Relaxed point defects in InGa2S4 (P1)

Each is one defect in a periodic cell, named by the atoms that it adds and removes. Nearby atoms may have rearranged, and its site needn't be the most stable one. Unless it was free, the lattice is the bulk crystal's, which may come from another functional.

One In vacancy (Ga16In7S32, charge -1), relaxed in r2SCAN+rVV10:
55
Lattice="6.2291 -4.2541 7.9716 -6.6334 -4.2291 8.3175 -4.0595 -8.2926 -8.115" pbc="T T T"
S -3.012 -8.048 -4.624
In -5.254 -8.598 -3.662
Ga -1.952 -6.844 -2.942
S -3.157 -4.899 -2.643
S -5.184 -9.573 -1.472
Ga -0.942 -9.824 -1.109
Ga -2.007 -3.532 -1.048
Ga -7.376 -9.801 -0.948
S -1.936 -7.787 -0.941
In -4.894 -6.943 -0.038
S -1.186 -10.974 0.791
S -2.214 -4.74 0.832
S -7.632 -10.946 0.959
S 1.996 -9.241 1.703
S 0.902 -2.984 1.78
S -4.444 -9.211 1.858
Ga -0.154 -9.698 2.267
Ga -6.578 -9.69 2.442
Ga -1.233 -3.477 2.361
S -1.266 -7.677 2.592
Ga 3.074 -8.109 3.292
Ga 2.003 -1.873 3.371
S -3.216 -12.266 3.504
Ga -3.356 -8.105 3.464
S 2.118 -6.01 3.45
S -4.294 -5.989 3.57
S -0.062 -10.583 4.424
In -5.438 -12.818 4.482
In -0.09 -6.559 4.507
S -1.15 -4.287 4.54
S -6.495 -10.548 4.61
In -6.511 -6.518 4.576
Ga 3.206 -4.835 5.147
Ga -2.162 -11.077 5.196
Ga -3.246 -4.804 5.288
S 1.979 -2.886 5.422
S -3.374 -9.142 5.503
S -4.445 -2.847 5.562
S -0.04 -7.686 6.591
S -5.383 -13.825 6.664
S -6.445 -7.58 6.728
Ga -2.203 -7.775 7.122
S 3.22 -5.792 7.124
S -2.132 -12.014 7.205
S -3.294 -5.787 7.256
In -5.062 -11.224 8.115
In -6.183 -4.983 8.172
S -2.524 -8.927 9.021
S 0.705 -7.237 9.886
Ga -1.4 -7.679 10.468
S 3.865 -5.706 10.58
S -1.479 -11.921 10.705
S -2.574 -5.665 10.766
Ga 1.756 -6.107 11.448
S -1.351 -8.523 12.658

One In vacancy (Ga16In7S32, charge -3), relaxed in r2SCAN+rVV10:
55
Lattice="6.2291 -4.2541 7.9716 -6.6334 -4.2291 8.3175 -4.0595 -8.2926 -8.115" pbc="T T T"
S -3.01 -8.039 -4.608
In -5.235 -8.572 -3.638
Ga -1.949 -6.809 -2.917
S -5.176 -9.57 -1.46
Ga -0.927 -9.819 -1.122
Ga -1.909 -3.582 -1.068
Ga -7.369 -9.819 -0.918
S -1.938 -7.794 -0.925
In -4.851 -6.968 0.133
S -1.16 -10.965 0.791
S -2.413 -4.655 0.876
S -7.562 -10.951 0.99
S 1.996 -9.215 1.719
S 0.883 -3.01 1.773
S -4.441 -9.235 1.923
Ga -0.14 -9.672 2.279
Ga -1.247 -3.491 2.339
Ga -6.653 -9.539 2.469
S -1.306 -7.694 2.598
Ga 3.215 -8.106 3.272
S 2.153 -6.023 3.432
Ga 1.965 -1.878 3.351
S -3.23 -12.286 3.533
Ga -3.472 -7.979 3.503
S -4.432 -5.99 3.657
S -0.086 -10.572 4.438
In -0.063 -6.532 4.39
In -5.498 -12.839 4.468
S -1.144 -4.279 4.528
S -6.498 -10.572 4.616
Ga 3.342 -4.828 5.08
Ga -2.183 -11.066 5.214
Ga -3.283 -4.893 5.205
S 3.022 -9.176 5.328
S 2.02 -2.891 5.406
S -3.381 -9.131 5.518
S -4.416 -2.867 5.584
S -0.037 -7.611 6.544
S -6.477 -7.637 6.64
S -5.376 -13.804 6.667
Ga -2.237 -7.783 7.106
S 3.192 -5.811 7.071
S -2.134 -12.029 7.209
S -3.134 -5.72 7.275
In -6.239 -5.249 7.745
In 0.34 -5.044 7.958
In -5.038 -11.145 8.154
S -2.436 -8.962 8.987
S 0.664 -7.182 9.915
Ga -1.444 -7.775 10.601
S 3.863 -5.687 10.616
S -2.597 -5.71 10.745
S -1.391 -11.841 10.86
Ga 1.781 -6.111 11.513
S -1.261 -8.669 12.635

One In vacancy (Ga16In7S32, charge -2, atomic moments summing to 0.6 μB), loosely relaxed in r2SCAN+rVV10:
55
Lattice="6.2291 -4.2541 7.9716 -6.6334 -4.2291 8.3175 -4.0595 -8.2926 -8.115" pbc="T T T"
S -3.024 -8.028 -4.621
In -5.241 -8.556 -3.615
Ga -1.967 -6.81 -2.915
S -5.175 -9.57 -1.448
Ga -0.939 -9.802 -1.12
Ga -1.989 -3.586 -1.083
Ga -7.368 -9.805 -0.913
S -1.958 -7.784 -0.924
In -4.887 -6.974 0.145
S -1.179 -10.947 0.792
S -2.379 -4.668 0.869
S -7.58 -10.954 0.98
S 1.983 -9.219 1.711
S 0.874 -2.984 1.771
S -4.454 -9.24 1.923
Ga -0.153 -9.662 2.286
Ga -1.303 -3.448 2.347
Ga -6.667 -9.543 2.461
S -1.317 -7.675 2.593
Ga 3.205 -8.092 3.245
Ga 1.994 -1.834 3.361
S -3.237 -12.262 3.532
Ga -3.476 -7.978 3.493
S 2.153 -6.007 3.451
S -4.466 -5.998 3.655
S -0.09 -10.557 4.448
In -0.075 -6.524 4.384
In -5.491 -12.82 4.484
S -1.167 -4.262 4.523
S -6.523 -10.567 4.611
Ga 3.362 -4.808 5.075
Ga -2.184 -11.06 5.223
Ga -3.314 -4.852 5.157
S 3.004 -9.162 5.317
S 2.016 -2.884 5.391
S -3.382 -9.119 5.521
S -4.437 -2.855 5.596
S -6.519 -7.764 6.539
S -0.051 -7.537 6.573
S -5.383 -13.804 6.676
Ga -2.235 -7.809 7.111
S 3.272 -5.772 7.09
S -2.132 -12.016 7.22
S -3.17 -5.711 7.26
In -5.821 -5.794 7.745
In 0.432 -4.977 8.014
In -5.04 -11.19 8.151
S -2.493 -8.928 9.008
S 0.675 -7.171 9.913
Ga -1.427 -7.771 10.603
S 3.843 -5.658 10.629
S -2.582 -5.694 10.747
S -1.395 -11.837 10.847
Ga 1.754 -6.09 11.529
S -1.24 -8.661 12.636

One Ga vacancy (Ga15In8S32, charge +1), loosely relaxed in r2SCAN+rVV10:
55
Lattice="6.2291 -4.2541 7.9716 -6.6334 -4.2291 8.3175 -4.0595 -8.2926 -8.115" pbc="T T T"
Ga -2.106 -9.961 -4.63
S -3.058 -7.893 -4.637
In -5.272 -8.486 -3.67
Ga -2.009 -6.675 -2.909
S -2.18 -11.039 -2.653
S -5.254 -9.529 -1.502
Ga -1.027 -9.72 -1.064
Ga -7.448 -9.689 -0.929
S -1.965 -7.653 -0.919
In -4.838 -7.047 -0.097
S -1.318 -10.822 0.844
S -7.697 -10.847 0.955
S -2.489 -4.765 1.013
S 1.938 -9.113 1.647
S -4.475 -9.135 1.849
S 0.759 -3.007 2.08
Ga -0.183 -9.599 2.262
Ga -6.637 -9.578 2.42
Ga -1.517 -3.398 2.427
S -1.306 -7.548 2.561
Ga 3.033 -8.053 3.282
Ga -3.401 -7.969 3.41
S -3.297 -12.19 3.494
S 2.154 -5.888 3.464
S -4.436 -5.919 3.699
In -0.089 -6.358 4.334
S -0.106 -10.51 4.404
In -5.515 -12.71 4.499
S -6.538 -10.457 4.581
S -1.242 -4.176 4.633
In -6.628 -6.534 4.758
Ga -2.191 -11.025 5.16
Ga 3.117 -4.689 5.196
S 3.053 -9.015 5.301
Ga -3.369 -4.691 5.295
S -2.4 -15.312 5.453
S -3.314 -8.999 5.473
S 0.124 -7.787 6.337
S -5.465 -13.757 6.664
S -6.763 -7.774 6.798
Ga -2.001 -7.769 6.993
S -2.203 -11.902 7.19
S 3.402 -5.406 7.241
S -3.04 -5.725 7.306
In 2.363 -7.533 7.637
In -5.171 -11.272 8.053
In -4.864 -7.316 8.143
S -2.722 -8.742 8.917
S 0.565 -7.087 9.839
Ga -1.538 -7.602 10.536
S 3.745 -5.594 10.594
S -1.51 -11.798 10.735
S -2.665 -5.591 10.766
Ga 1.67 -6.016 11.491
S -1.415 -8.461 12.663

One Ga vacancy (Ga15In8S32, charge -1), loosely relaxed in r2SCAN+rVV10:
55
Lattice="6.2291 -4.2541 7.9716 -6.6334 -4.2291 8.3175 -4.0595 -8.2926 -8.115" pbc="T T T"
Ga -2.105 -10.068 -4.744
S -2.99 -7.937 -4.58
In -5.234 -8.473 -3.686
Ga -2.011 -6.674 -2.844
S -2.058 -11.07 -2.686
S -5.006 -9.509 -1.515
Ga -7.143 -9.836 -1.125
Ga -0.985 -9.792 -1.055
Ga -2.163 -3.597 -1.061
S -1.769 -7.72 -0.882
In -4.6 -6.572 0.018
S -1.117 -11.038 0.783
S -7.819 -10.75 0.852
S -2.294 -4.646 0.935
S 0.852 -2.858 1.758
S -4.419 -9.352 1.857
Ga -0.208 -9.658 2.242
S 1.919 -8.999 2.196
Ga -6.599 -9.496 2.426
Ga -1.231 -3.426 2.427
S -1.369 -7.688 2.604
S 2.154 -5.876 3.387
S -3.246 -12.257 3.497
Ga -3.445 -8.134 3.457
S -4.393 -6.034 3.605
In 0.064 -6.559 4.329
In -5.482 -12.683 4.488
S -0.153 -10.52 4.46
In -6.735 -6.615 4.474
S -6.551 -10.474 4.586
S -1.166 -4.316 4.556
Ga 3.106 -4.82 5.062
Ga -2.251 -11.01 5.152
Ga -3.266 -4.863 5.236
S 2.913 -9.165 5.472
S -3.455 -9.119 5.547
S -4.409 -2.837 5.542
S -5.385 -14.057 6.531
S -0.087 -7.557 6.543
S -6.587 -7.516 6.718
S -2.036 -12.072 7.148
Ga -2.264 -7.728 7.113
S 3.208 -5.719 7.118
S -3.304 -5.719 7.274
In 0.351 -5.03 7.942
In -6.394 -5.056 8.088
In -3.742 -13.529 8.38
S -2.531 -8.892 8.994
S 0.673 -7.219 9.901
S -1.535 -11.891 10.55
Ga -1.476 -7.682 10.511
S 3.848 -5.643 10.607
S -2.584 -5.618 10.791
Ga 1.768 -6.08 11.464
S -1.373 -8.529 12.658

One Ga vacancy (Ga15In8S32, charge -3), loosely relaxed in r2SCAN+rVV10:
55
Lattice="6.2291 -4.2541 7.9716 -6.6334 -4.2291 8.3175 -4.0595 -8.2926 -8.115" pbc="T T T"
S -3.021 -8.068 -4.792
In -5.104 -8.541 -3.712
S -5.101 -9.647 -1.567
Ga -0.937 -9.795 -1.071
Ga -2.136 -3.577 -1.139
S -1.758 -7.775 -0.957
Ga -7.262 -9.766 -0.94
In 0.855 -6.868 -0.367
In -4.342 -7.058 -0.196
S -1.052 -11.086 0.786
S -2.314 -4.695 0.832
S -7.476 -10.971 0.921
S 1.965 -9.142 1.665
S -4.37 -9.242 1.85
S 0.887 -3.094 1.768
Ga -0.106 -9.753 2.273
Ga -1.257 -3.478 2.343
Ga -6.507 -9.736 2.515
S -1.255 -7.723 2.601
Ga 3.098 -8.178 3.345
Ga 1.904 -1.821 3.329
S 2.157 -5.993 3.414
S -3.253 -12.302 3.543
Ga -3.348 -8.136 3.468
S -4.32 -6.031 3.627
S -0.064 -10.585 4.445
In -0.016 -6.61 4.428
In -5.6 -12.664 4.527
S -1.159 -4.365 4.511
S -6.603 -10.495 4.601
In -6.575 -6.613 4.578
Ga 3.166 -4.803 5.119
Ga -2.149 -11.13 5.214
S 3.014 -9.123 5.336
Ga -3.251 -4.832 5.304
S 1.977 -2.869 5.398
S -3.339 -9.151 5.52
S -4.428 -2.878 5.622
S -5.379 -13.851 6.619
S -0.036 -7.572 6.625
S -6.532 -7.507 6.789
Ga -2.227 -7.799 7.132
S 3.201 -5.729 7.132
S -2.115 -12.063 7.201
S -3.247 -5.784 7.297
In 0.351 -4.958 8.06
In -6.222 -4.886 8.399
S -2.476 -8.96 9.024
S 0.686 -7.227 9.951
Ga -1.466 -7.678 10.523
S 3.831 -5.73 10.644
S -1.475 -11.947 10.66
S -2.594 -5.69 10.783
Ga 1.754 -6.103 11.556
S -1.352 -8.558 12.673

One Ga vacancy (Ga15In8S32, charge -2, atomic moments summing to 0.7 μB), relaxed in r2SCAN+rVV10:
55
Lattice="6.2291 -4.2541 7.9716 -6.6334 -4.2291 8.3175 -4.0595 -8.2926 -8.115" pbc="T T T"
Ga -2.092 -10.058 -4.725
S -3.009 -7.937 -4.583
In -5.263 -8.422 -3.649
Ga -2.016 -6.601 -2.861
S -2.108 -11.059 -2.68
S -5.124 -9.486 -1.498
Ga -0.943 -9.708 -1.117
Ga -2.205 -3.583 -1.072
Ga -7.303 -9.694 -1.032
S -1.949 -7.717 -0.934
In -4.822 -6.832 0.063
S -1.066 -10.938 0.761
S -7.528 -10.871 0.891
S -2.324 -4.619 0.927
S 0.849 -2.869 1.776
S -4.356 -9.272 1.872
S 1.959 -8.932 1.966
Ga -0.129 -9.555 2.233
Ga -6.566 -9.475 2.412
Ga -1.283 -3.384 2.413
S -1.325 -7.6 2.597
S 2.18 -5.86 3.392
S -3.242 -12.207 3.479
Ga -3.382 -8.066 3.474
S -4.366 -5.983 3.639
In 0.084 -6.509 4.342
S -0.142 -10.466 4.438
In -6.737 -6.604 4.423
In -5.484 -12.661 4.466
S -6.551 -10.443 4.557
S -1.162 -4.261 4.551
Ga 3.111 -4.778 5.07
Ga -2.196 -11.038 5.216
Ga -3.264 -4.777 5.246
S 2.959 -9.045 5.336
S -2.279 -15.355 5.433
S -3.397 -9.085 5.532
S -5.421 -13.825 6.558
S -6.596 -7.619 6.646
S -0.053 -7.491 6.561
Ga -2.227 -7.742 7.106
S 3.257 -5.676 7.125
S -2.241 -12.057 7.163
S -3.258 -5.705 7.269
In -6.065 -5.376 7.971
In 0.408 -4.97 7.981
In -4.114 -15.035 8.754
S -2.527 -8.862 9.004
S 0.672 -7.185 9.924
S -1.44 -11.821 10.435
Ga -1.476 -7.654 10.528
S 3.827 -5.604 10.629
S -2.602 -5.608 10.761
Ga 1.736 -6.033 11.506
S -1.359 -8.511 12.682

One S vacancy (Ga16In8S31, charge +2), loosely relaxed in r2SCAN+rVV10:
55
Lattice="6.2291 -4.2541 7.9716 -6.6334 -4.2291 8.3175 -4.0595 -8.2926 -8.115" pbc="T T T"
S -3.028 -7.999 -4.642
In -5.24 -8.549 -3.629
Ga -1.972 -6.821 -2.932
S -2.176 -11.103 -2.764
S -3.093 -4.805 -2.673
S -5.181 -9.58 -1.463
Ga -1.552 -3.4 -1.407
Ga -1.006 -9.773 -1.145
Ga -7.369 -9.792 -0.922
S -1.991 -7.745 -0.922
In -4.905 -7.097 -0.014
S -2.248 -4.47 0.563
S -1.11 -11.004 0.728
S -7.634 -10.945 0.985
S 0.859 -2.925 1.635
S 1.921 -9.175 1.666
S -4.47 -9.243 1.865
Ga -0.24 -9.668 2.259
Ga -1.21 -3.363 2.31
Ga -6.62 -9.635 2.473
S -1.373 -7.652 2.551
Ga 3.104 -8.088 3.229
Ga 1.943 -1.853 3.254
S 2.09 -5.982 3.382
Ga -2.221 -14.291 3.495
S -3.222 -12.237 3.49
Ga -3.439 -8.113 3.486
S -4.483 -6.076 3.768
In -0.128 -6.476 4.343
In -5.463 -12.78 4.436
S -0.083 -10.555 4.4
S -1.254 -4.276 4.458
S -6.514 -10.513 4.635
In -6.609 -6.703 4.986
Ga 3.095 -4.714 5.032
Ga -2.158 -11.08 5.225
Ga -3.312 -4.834 5.338
S -2.306 -15.385 5.488
S -3.381 -9.144 5.531
S -0.12 -7.826 6.403
S -5.446 -13.75 6.632
S 3.357 -5.748 7.042
S -2.128 -12.015 7.23
Ga -2.346 -7.758 7.178
S -3.313 -5.774 7.33
In 1.749 -7.442 7.969
In -5.058 -11.144 8.057
In -4.319 -16.045 8.531
S -2.365 -9.053 8.989
S 0.715 -7.387 10.202
Ga -1.577 -7.759 10.575
S 3.844 -5.641 10.582
S -2.574 -5.683 10.725
S -1.431 -11.855 10.788
S -1.391 -8.557 12.731

One S vacancy (Ga16In8S31, charge +4), relaxed in r2SCAN+rVV10:
55
Lattice="6.2291 -4.2541 7.9716 -6.6334 -4.2291 8.3175 -4.0595 -8.2926 -8.115" pbc="T T T"
Ga -2.004 -9.993 -4.843
S -3.003 -7.928 -4.658
In -5.238 -8.48 -3.69
Ga -1.983 -6.816 -2.889
S -2.105 -11.06 -2.798
S -4.987 -9.521 -1.516
Ga -7.115 -9.814 -1.076
Ga -1.074 -9.757 -1.081
S -1.918 -7.705 -0.879
In -4.811 -6.915 0.059
S -1.183 -11.001 0.761
S -2.159 -4.742 0.805
S -7.908 -10.679 0.896
S 0.855 -2.962 1.742
S -4.546 -9.239 1.878
S 1.86 -9.229 2.019
Ga -0.422 -9.663 2.325
Ga -1.376 -3.336 2.339
Ga -6.677 -9.566 2.523
S -1.43 -7.624 2.549
Ga 3.07 -7.915 3.408
S 2.074 -5.88 3.406
S -3.24 -12.2 3.531
Ga -3.492 -8.064 3.481
S -4.413 -5.949 3.636
In -0.157 -6.486 4.351
In -5.468 -12.691 4.47
S -0.144 -10.492 4.476
S -1.177 -4.201 4.49
S -6.545 -10.455 4.671
In -6.517 -6.471 4.943
Ga 3.171 -4.704 5.053
Ga -2.248 -10.975 5.186
Ga -3.268 -4.749 5.218
S 2.936 -9.127 5.341
S -2.253 -15.325 5.447
S -3.421 -9.039 5.571
S -5.467 -14.078 6.507
S 0.05 -7.446 6.551
Ga -2.083 -7.806 7.112
Ga 3.406 -7.777 7.109
S 3.364 -5.598 7.117
S -1.944 -11.977 7.205
S -3.166 -5.711 7.289
In -5.515 -6.722 7.611
In -3.748 -13.413 8.146
In 0.333 -4.806 8.062
S -2.559 -8.869 8.993
S 0.718 -7.156 9.875
Ga -1.404 -7.679 10.469
S 3.816 -5.572 10.561
S -2.512 -5.582 10.714
S -1.462 -11.79 10.94
Ga 1.755 -6.035 11.488
S -1.357 -8.474 12.648

One S vacancy (Ga16In8S31, charge -2), loosely relaxed in r2SCAN+rVV10:
55
Lattice="6.2291 -4.2541 7.9716 -6.6334 -4.2291 8.3175 -4.0595 -8.2926 -8.115" pbc="T T T"
S -2.986 -7.979 -4.657
In -5.205 -8.555 -3.676
Ga -1.949 -6.754 -2.941
S -2.074 -11.104 -2.766
S -3.001 -4.769 -2.615
S -5.147 -9.542 -1.494
Ga -0.921 -9.798 -1.161
Ga -7.333 -9.807 -0.966
S -1.908 -7.766 -0.959
Ga -1.683 -3.131 -0.869
In -4.776 -6.885 0.028
S -1.116 -10.967 0.748
S -2.235 -4.649 0.822
S -7.533 -10.983 0.92
S 2.037 -9.22 1.688
S 0.862 -2.939 1.739
S -4.412 -9.206 1.854
Ga -0.112 -9.669 2.235
Ga -6.606 -9.592 2.383
Ga -1.235 -3.517 2.408
S -1.242 -7.672 2.562
Ga 3.182 -8.089 3.271
Ga 1.997 -1.816 3.295
Ga -3.378 -7.991 3.421
S 2.097 -6.015 3.396
S -3.191 -12.281 3.484
S -4.302 -5.931 3.492
In -5.446 -12.819 4.44
S -0.03 -10.542 4.406
In -0.064 -6.576 4.458
S -6.479 -10.558 4.552
S -1.143 -4.306 4.601
Ga 3.168 -4.818 5.124
Ga -2.131 -11.066 5.168
In -6.292 -7.273 5.223
Ga -3.303 -4.877 5.215
S -3.373 -9.144 5.447
S -4.437 -2.866 5.582
S -5.358 -13.829 6.62
S -0.154 -7.595 6.629
Ga -2.341 -7.801 7.129
S 2.78 -5.737 7.085
S -2.106 -12.019 7.173
S -3.487 -5.847 7.217
In -4.963 -11.256 8.124
In -6.56 -5.023 8.097
In 0.179 -4.975 8.054
S -2.522 -8.974 9.025
S 0.664 -7.255 9.94
Ga -1.43 -7.857 10.632
S 3.866 -5.711 10.616
S -1.414 -11.866 10.708
S -2.53 -5.754 10.747
Ga 1.774 -6.124 11.5
S -1.354 -8.802 12.708

One S vacancy (Ga16In8S31, charge -4), loosely relaxed in r2SCAN+rVV10:
55
Lattice="6.2291 -4.2541 7.9716 -6.6334 -4.2291 8.3175 -4.0595 -8.2926 -8.115" pbc="T T T"
S -3.009 -8.215 -5.127
In -4.361 -7.727 -3.14
Ga -3.107 -5.515 -2.484
S -4.944 -9.545 -1.568
Ga -0.927 -9.75 -1.188
Ga -7.124 -9.748 -1.059
Ga -2.246 -3.806 -0.976
S -1.731 -7.689 -0.937
In -4.441 -7.065 0.059
S -1.171 -11.034 0.644
S -7.402 -10.958 0.805
S -2.354 -4.662 1.113
S 1.854 -9.075 1.45
S 0.882 -3.278 1.768
S -4.326 -9.319 1.906
Ga -0.176 -9.727 2.121
Ga -6.519 -9.728 2.437
Ga -1.273 -3.325 2.496
S -1.325 -7.685 2.568
S -0.069 -13.873 2.737
Ga 1.933 -1.936 3.219
Ga 3.1 -8.529 3.298
S -3.234 -12.35 3.485
Ga -3.364 -8.138 3.516
S 2.198 -6.153 3.485
S -4.364 -6.071 3.708
S -0.152 -10.5 4.262
In -5.592 -12.67 4.393
In -0.044 -6.607 4.385
S -6.694 -10.527 4.522
In -6.646 -6.74 4.584
S -1.139 -4.369 4.639
Ga -2.135 -11.138 5.11
Ga 3.158 -4.89 5.135
S 2.017 -2.879 5.333
Ga -3.244 -4.857 5.356
S -3.359 -9.192 5.544
S -4.375 -2.868 5.603
S -5.377 -13.8 6.512
S 0.002 -7.657 6.57
S -6.627 -7.663 6.788
S -1.98 -12.044 7.108
Ga -2.182 -7.872 7.134
S 3.176 -5.835 7.148
S -3.248 -5.878 7.321
In -5.666 -11.056 7.917
In 0.435 -5.077 8.035
In -6.29 -5.081 8.378
S -2.394 -9.022 9.037
S 0.76 -7.296 9.958
S -1.473 -11.984 10.563
Ga -1.38 -7.744 10.55
S -2.548 -5.777 10.709
Ga 1.92 -6.118 11.489
S -1.337 -8.647 12.704

One S vacancy (Ga16In8S31, charge +1, atomic moments summing to 0.7 μB), loosely relaxed in r2SCAN+rVV10:
55
Lattice="6.2291 -4.2541 7.9716 -6.6334 -4.2291 8.3175 -4.0595 -8.2926 -8.115" pbc="T T T"
S -3.011 -7.994 -4.624
In -5.26 -8.505 -3.701
Ga -1.98 -6.779 -2.948
S -2.112 -11.129 -2.713
S -3.086 -4.792 -2.638
S -5.225 -9.668 -1.562
Ga -1.638 -3.317 -1.3
Ga -0.956 -9.806 -1.144
Ga -7.439 -9.795 -0.954
S -1.985 -7.773 -0.941
In -4.642 -7.552 -0.094
In 2.133 -11.926 0.098
S -1.922 -4.596 0.588
S -1.032 -10.989 0.765
S -7.639 -10.944 0.957
S 1.977 -9.156 1.684
S 0.916 -2.899 1.707
S -4.472 -9.302 1.905
Ga -0.171 -9.619 2.288
Ga -1.18 -3.341 2.304
Ga -6.699 -9.596 2.464
S -1.345 -7.638 2.544
Ga 3.134 -8.051 3.264
Ga 1.986 -1.845 3.325
Ga -2.25 -14.291 3.382
S 2.12 -5.965 3.415
S -3.172 -12.184 3.519
Ga -3.428 -8.048 3.469
S -4.524 -6.033 3.604
In -5.42 -12.78 4.427
In -0.114 -6.46 4.368
S -1.288 -4.255 4.444
S -0.05 -10.482 4.463
S -6.511 -10.526 4.614
Ga 3.197 -4.774 5.13
Ga -2.152 -11.016 5.235
In -6.493 -6.714 5.176
Ga -3.376 -4.815 5.224
S -2.335 -15.344 5.403
S -3.387 -9.093 5.508
S -5.407 -13.673 6.668
S -0.246 -7.119 6.663
Ga -2.397 -7.634 7.147
S -3.825 -5.883 7.122
S 3.238 -5.815 7.082
S -2.075 -11.971 7.237
In 1.465 -8.806 8.096
In -4.978 -11.036 8.164
S -2.362 -8.951 8.963
S 0.599 -6.995 9.916
S 3.851 -5.609 10.537
Ga -1.464 -7.722 10.582
S -2.573 -5.665 10.749
S -1.407 -11.808 10.843
S -1.332 -8.572 12.713

One S vacancy (Ga16In8S31, charge +3, atomic moments summing to 0.6 μB), loosely relaxed in r2SCAN+rVV10:
55
Lattice="6.2291 -4.2541 7.9716 -6.6334 -4.2291 8.3175 -4.0595 -8.2926 -8.115" pbc="T T T"
S -3.045 -7.989 -4.643
In -5.261 -8.563 -3.621
Ga -1.963 -6.85 -2.912
S -5.196 -9.573 -1.44
Ga -1.026 -9.799 -1.141
Ga -7.364 -9.828 -0.876
S -1.938 -7.761 -0.904
In -4.859 -7.022 0.028
S -1.138 -10.985 0.747
S -2.256 -4.77 0.777
S -7.714 -10.844 1.07
S 2.024 -9.258 1.729
S 0.828 -2.999 1.708
S -4.423 -9.226 1.912
Ga -0.208 -9.683 2.275
Ga -1.413 -3.378 2.3
Ga -6.567 -9.615 2.511
S -1.283 -7.642 2.537
Ga 3.11 -8.023 3.288
Ga 2.01 -1.758 3.28
S 2.128 -5.952 3.377
S -3.236 -12.233 3.529
Ga -3.364 -8.032 3.463
S -4.352 -5.947 3.659
In -5.497 -12.721 4.425
S -0.096 -10.538 4.439
In -0.092 -6.5 4.366
S -1.15 -4.223 4.46
S -6.508 -10.465 4.702
In -6.484 -6.458 4.937
Ga 3.174 -4.759 5.048
Ga -2.189 -11.027 5.192
Ga -3.231 -4.727 5.249
S 2.934 -9.183 5.262
S 1.929 -2.835 5.32
S -2.316 -15.39 5.505
S -3.321 -9.038 5.544
S -5.429 -13.901 6.562
S 0.119 -7.432 6.588
Ga -2.027 -7.834 7.12
Ga 3.263 -7.825 7.068
S 3.365 -5.645 7.114
S -2.093 -11.966 7.234
S -3.071 -5.723 7.303
In -5.436 -6.703 7.594
In -4.622 -11.924 7.997
In 0.357 -4.733 8.148
S -2.551 -8.895 8.998
S 0.695 -7.168 9.916
Ga -1.42 -7.702 10.51
S 3.791 -5.62 10.595
S -2.56 -5.642 10.705
S -1.381 -11.821 10.956
Ga 1.736 -6.079 11.561
S -1.358 -8.45 12.703

One S vacancy (Ga16In8S31, charge -1, atomic moments summing to 0.6 μB), relaxed in r2SCAN+rVV10:
55
Lattice="6.2291 -4.2541 7.9716 -6.6334 -4.2291 8.3175 -4.0595 -8.2926 -8.115" pbc="T T T"
S -3.033 -8.054 -4.653
In -5.262 -8.59 -3.66
Ga -2.013 -6.847 -2.941
S -5.195 -9.585 -1.475
Ga -1.93 -3.494 -1.233
Ga -0.964 -9.84 -1.131
S -1.983 -7.825 -0.952
Ga -7.383 -9.793 -0.941
In -4.854 -6.97 0.037
S -2.097 -4.709 0.693
S -1.175 -10.989 0.78
S -7.647 -10.895 0.991
S 1.997 -9.23 1.683
S 0.928 -2.943 1.666
S -4.463 -9.258 1.89
Ga -0.152 -9.697 2.26
Ga -1.212 -3.436 2.253
Ga -6.626 -9.598 2.499
S -1.3 -7.69 2.538
Ga 3.114 -8.137 3.299
Ga 2.006 -1.858 3.297
Ga -3.409 -8.038 3.441
S 2.136 -6.021 3.409
S -3.238 -12.276 3.526
S -4.389 -6.002 3.613
S -0.097 -10.575 4.426
In -0.089 -6.539 4.367
S -1.143 -4.271 4.436
In -5.465 -12.832 4.512
S -6.535 -10.573 4.644
Ga 3.218 -4.805 5.098
Ga -2.188 -11.068 5.216
Ga -3.242 -4.836 5.188
S 2.941 -9.223 5.313
In -6.488 -6.792 5.422
S 1.965 -2.864 5.355
S -3.385 -9.105 5.497
S -4.436 -2.866 5.567
S -0.037 -7.599 6.528
S -5.397 -13.84 6.689
Ga -2.218 -7.779 7.101
S 3.146 -5.756 7.097
S -2.162 -12.019 7.219
S -3.118 -5.692 7.254
In 0.342 -5.012 7.968
In -5.935 -4.869 8.073
In -5.079 -11.244 8.156
S -2.471 -8.952 8.983
S 0.698 -7.228 9.901
Ga -1.416 -7.779 10.549
S 3.848 -5.688 10.569
S -2.534 -5.695 10.759
S -1.383 -11.866 11.015
Ga 1.77 -6.101 11.488
S -1.339 -8.618 12.669

One S vacancy (Ga16In8S31, charge -3, atomic moments summing to 0.6 μB), loosely relaxed in r2SCAN+rVV10:
55
Lattice="6.2291 -4.2541 7.9716 -6.6334 -4.2291 8.3175 -4.0595 -8.2926 -8.115" pbc="T T T"
S -2.937 -8.13 -4.844
In -5.013 -8.463 -3.696
Ga -2.964 -5.635 -2.415
S -5.046 -9.554 -1.542
Ga -0.978 -9.685 -1.234
S -1.84 -7.6 -1.069
Ga -7.226 -9.764 -0.97
Ga -2.165 -3.783 -0.99
In 0.963 -6.782 -0.374
In -4.546 -6.973 -0.173
S -1.226 -10.921 0.642
S -7.437 -10.958 0.894
S -2.304 -4.707 1.091
S 1.908 -9.099 1.468
S -4.313 -9.219 1.806
S 0.92 -3.208 1.791
Ga -0.126 -9.71 2.126
Ga -6.459 -9.676 2.438
Ga -1.21 -3.455 2.5
S -1.255 -7.685 2.58
Ga 3.155 -8.68 3.341
Ga 1.961 -1.903 3.281
S -3.2 -12.304 3.487
Ga -3.333 -8.111 3.453
S 2.249 -6.234 3.56
S -4.339 -6.047 3.682
S -0.042 -10.549 4.303
In -5.563 -12.628 4.407
In -0.005 -6.609 4.423
S -6.553 -10.444 4.542
In -6.616 -6.707 4.595
S -1.118 -4.355 4.663
Ga -2.107 -11.1 5.141
Ga 3.186 -4.907 5.177
Ga -3.241 -4.862 5.345
S 2.008 -2.9 5.361
S -3.316 -9.155 5.502
S -4.39 -2.871 5.628
S -5.411 -13.746 6.537
S 0 -7.653 6.604
S -6.527 -7.577 6.825
S -2.032 -12.026 7.136
Ga -2.193 -7.836 7.143
S 3.237 -5.821 7.205
S -3.229 -5.827 7.333
In 0.457 -5.071 8.037
In -6.229 -5.096 8.3
S -2.439 -8.991 9.041
S 0.738 -7.287 9.974
S -1.476 -11.98 10.612
Ga -1.414 -7.733 10.561
S -2.551 -5.735 10.735
S 3.892 -5.687 10.692
Ga 1.807 -6.114 11.548
S -1.333 -8.617 12.718
